Relaxed structures: P63/mmc Ti(10-10) on P4/mcc TaTe4(100)

10 cells of Ti(10-10) on 3 of TaTe4(100), with [1-216] along [011]; the film is strained by +1.9% and −2.6% in the plane and +0.1% along its normal. The learned potential PET-MAD placed the film on the substrate, for up to three pairs of terminations. DFT then relaxed up to 6 Å on each side of the interface, with the rest of the substrate held and the rest of the film rigid, and the same atoms of each slab alone.

The interface (Ta12Te48Ti100), relaxed in r2SCAN+rVV10:
160
Lattice="6.5517 6.8657 0 -13.1033 6.8657 0 0 0 38.4" pbc="T T F"
Te -5.926 3.435 7.504
Te 0.626 3.435 7.504
Te -7.179 6.869 7.501
Te -0.628 6.869 7.501
Te 5.924 6.869 7.501
Te -5.926 10.301 7.504
Te -2.089 3.437 8.61
Te -11.018 6.869 8.614
Te -4.467 6.869 8.614
Te 2.085 6.869 8.614
Te -8.64 10.303 8.61
Te -2.089 10.303 8.61
Ta -0.001 1.724 9.707
Ta -6.555 5.157 9.705
Ta -0.003 5.157 9.705
Ta -6.553 8.59 9.707
Ta -0.001 8.59 9.707
Ta -6.555 12.023 9.705
Te -4.4 3.44 10.579
Te 2.152 3.44 10.579
Te -8.705 6.871 10.582
Te -2.153 6.871 10.582
Te 4.398 6.871 10.582
Te -4.4 10.306 10.579
Te -1.027 3.436 11.809
Te -12.079 6.868 11.807
Te -5.528 6.868 11.807
Te 1.024 6.868 11.807
Te -7.579 10.302 11.809
Te -1.027 10.301 11.809
Te -1.101 6.684 13.753
Te -5.538 3.388 13.899
Te 0.984 3.524 13.877
Te 5.512 6.785 13.864
Te -7.514 6.741 14.181
Te -5.428 10.259 14.868
Te 2.132 6.855 15.113
Te -10.976 6.922 15.197
Te -2.158 10.226 15.295
Te -8.132 10.278 15.447
Te -2.05 3.636 15.527
Te -4.267 6.603 15.453
Ta -0.142 8.344 15.736
Ta -0.077 1.707 15.796
Ta -6.437 4.987 16.114
Ta 0.089 5.377 16.08
Ta -6.406 8.018 16.388
Ta -6.567 12.558 16.353
Te 1.676 3.276 17.27
Te 4.464 7.336 17.305
Te -5.013 2.771 17.425
Te -1.86 7.153 17.598
Te -8.755 7.668 17.768
Te -8.174 4.382 18.336
Te -4.817 9.462 18.484
Te -11.836 6.905 18.654
Te -5.489 5.952 18.766
Te 1.242 6.186 18.772
Te -2.112 3.578 18.946
Te -8.091 11.186 18.87
Ti -0.173 8.819 19.482
Ti 2.938 8.23 19.677
Ti -6.999 8.223 19.771
Ti -9.929 9.298 19.755
Ti 0.6 3.656 20.033
Ti -3.593 7.366 19.954
Ti -1.392 5.843 20.092
Ti 5.399 6.873 20.136
Ti -9.468 6.383 20.198
Ti -5.528 11.575 20.161
Ti -2.782 10.327 20.421
Ti 3.107 5.279 20.843
Ti -4.085 4.259 20.977
Ti -7.02 5.377 20.99
Ti -11.834 7.837 21.254
Ti -1.553 2.508 21.358
Ti 0.764 6.668 21.371
Ti -5.006 9.265 21.393
Ti -1.688 8.118 21.47
Ti -7.716 10.574 21.459
Ti -8.534 8.25 22.226
Ti 1.564 8.87 22.245
Ti 2.167 3.27 22.435
Ti -3.825 11.653 22.541
Ti -0.503 4.653 22.613
Ti -3.082 6.059 22.699
Ti 3.978 7.226 22.66
Ti -6.512 12.737 22.672
Ti -5.772 7.255 22.788
Ti -0.994 10.14 22.788
Ti -0.165 1.844 23.59
Ti -2.816 3.183 23.6
Ti -5.328 4.564 23.574
Ti -8.028 5.896 23.606
Ti -3.459 8.822 23.557
Ti 1.75 5.942 23.723
Ti -0.752 7.302 23.738
Ti -10.77 7.388 23.654
Ti -6.114 10.088 23.705
Ti -8.698 11.414 23.755
Ti 0.804 3.899 25.318
Ti -1.816 5.272 25.318
Ti -4.437 6.645 25.318
Ti 5.391 6.645 25.318
Ti -7.058 8.018 25.318
Ti 2.77 8.018 25.318
Ti -9.678 9.391 25.318
Ti 0.149 9.391 25.318
Ti -2.471 10.764 25.318
Ti -5.092 12.137 25.318
Ti -1.49 2.526 26.139
Ti -4.111 3.899 26.139
Ti -6.732 5.272 26.139
Ti 3.096 5.272 26.139
Ti -9.352 6.645 26.139
Ti 0.475 6.645 26.139
Ti -11.973 8.018 26.139
Ti -2.146 8.018 26.139
Ti -4.766 9.392 26.139
Ti -7.387 10.765 26.139
Ti 2.114 3.216 27.845
Ti -0.507 4.59 27.845
Ti -3.127 5.963 27.845
Ti -5.748 7.336 27.845
Ti 4.079 7.336 27.845
Ti -8.369 8.709 27.845
Ti 1.459 8.709 27.845
Ti -1.162 10.082 27.845
Ti -3.783 11.455 27.845
Ti -6.403 12.828 27.845
Ti -0.181 1.844 28.643
Ti -2.801 3.217 28.643
Ti -5.422 4.59 28.643
Ti -8.043 5.963 28.643
Ti 1.785 5.963 28.643
Ti -10.663 7.336 28.643
Ti -0.836 7.336 28.643
Ti -3.456 8.709 28.643
Ti -6.077 10.083 28.643
Ti -8.698 11.456 28.643
Ti 0.8 3.907 30.256
Ti -1.821 5.28 30.256
Ti -4.441 6.653 30.256
Ti 5.386 6.653 30.256
Ti -7.062 8.026 30.256
Ti 2.765 8.026 30.256
Ti -9.683 9.399 30.256
Ti 0.145 9.399 30.256
Ti -2.476 10.772 30.256
Ti -5.097 12.146 30.256
Ti -1.495 2.533 31.049
Ti -4.116 3.906 31.049
Ti -6.737 5.279 31.049
Ti 3.091 5.279 31.049
Ti -9.357 6.652 31.049
Ti 0.47 6.652 31.049
Ti -11.978 8.025 31.049
Ti -2.15 8.025 31.049
Ti -4.771 9.398 31.049
Ti -7.392 10.772 31.049

The strained slab of P63/mmc Ti(10-10) alone (Ti100), relaxed in r2SCAN+rVV10:
100
Lattice="6.5517 6.8657 0 -13.1033 6.8657 0 0 0 24" pbc="T T F"
Ti 0.788 3.949 6.602
Ti -1.836 5.325 6.602
Ti -4.455 6.695 6.602
Ti 5.374 6.694 6.602
Ti -7.076 8.07 6.602
Ti 2.751 8.072 6.602
Ti -9.698 9.443 6.602
Ti 0.13 9.443 6.603
Ti -2.488 10.813 6.602
Ti -5.113 12.192 6.602
Ti 1.115 1.204 7.404
Ti -1.505 2.578 7.405
Ti -4.126 3.951 7.404
Ti -6.747 5.324 7.404
Ti 3.082 5.324 7.405
Ti -9.367 6.696 7.405
Ti 0.461 6.696 7.404
Ti -2.16 8.069 7.404
Ti -4.78 9.444 7.405
Ti -7.401 10.816 7.404
Ti 2.095 3.267 9.056
Ti -0.526 4.64 9.055
Ti -3.147 6.013 9.056
Ti -5.767 7.386 9.056
Ti 4.06 7.386 9.055
Ti -8.388 8.759 9.055
Ti 1.439 8.759 9.055
Ti -1.181 10.133 9.056
Ti -3.802 11.506 9.055
Ti -6.423 12.878 9.056
Ti -0.197 1.894 9.876
Ti -2.818 3.266 9.876
Ti -5.439 4.64 9.876
Ti 4.389 4.64 9.876
Ti -8.059 6.013 9.876
Ti 1.768 6.013 9.876
Ti -10.68 7.386 9.876
Ti -0.852 7.386 9.876
Ti -3.473 8.759 9.876
Ti -6.094 10.132 9.876
Ti 0.786 3.952 11.587
Ti -1.834 5.325 11.587
Ti -4.455 6.698 11.587
Ti 5.372 6.698 11.587
Ti -7.076 8.071 11.587
Ti 2.752 8.071 11.587
Ti -9.696 9.445 11.587
Ti 0.131 9.445 11.587
Ti -2.49 10.818 11.587
Ti -5.11 12.191 11.587
Ti 1.112 1.206 12.409
Ti -1.509 2.579 12.409
Ti -4.129 3.952 12.409
Ti -6.75 5.325 12.409
Ti 3.078 5.325 12.409
Ti -9.371 6.699 12.409
Ti 0.457 6.699 12.409
Ti -2.164 8.072 12.409
Ti -4.784 9.445 12.409
Ti -7.405 10.818 12.409
Ti 2.096 3.27 14.115
Ti -0.525 4.643 14.115
Ti -3.146 6.016 14.115
Ti -5.766 7.389 14.115
Ti 4.061 7.389 14.115
Ti -8.387 8.762 14.115
Ti 1.441 8.762 14.115
Ti -1.18 10.135 14.115
Ti -3.801 11.508 14.115
Ti -6.421 12.882 14.115
Ti -0.199 1.897 14.912
Ti -2.819 3.27 14.912
Ti -5.44 4.643 14.912
Ti 4.387 4.643 14.912
Ti -8.061 6.016 14.912
Ti 1.767 6.016 14.912
Ti -10.681 7.39 14.912
Ti -0.854 7.39 14.912
Ti -3.475 8.763 14.912
Ti -6.095 10.136 14.912
Ti 0.782 3.96 16.526
Ti -1.839 5.333 16.526
Ti -4.46 6.706 16.526
Ti 5.368 6.706 16.526
Ti -7.08 8.08 16.526
Ti 2.747 8.08 16.526
Ti -9.701 9.453 16.526
Ti 0.126 9.453 16.526
Ti -2.494 10.826 16.526
Ti -5.115 12.199 16.526
Ti 1.107 1.213 17.319
Ti -1.514 2.586 17.319
Ti -4.134 3.959 17.319
Ti -6.755 5.332 17.319
Ti 3.073 5.332 17.319
Ti -9.376 6.705 17.319
Ti 0.452 6.705 17.319
Ti -2.169 8.079 17.319
Ti -4.789 9.452 17.319
Ti -7.41 10.825 17.319
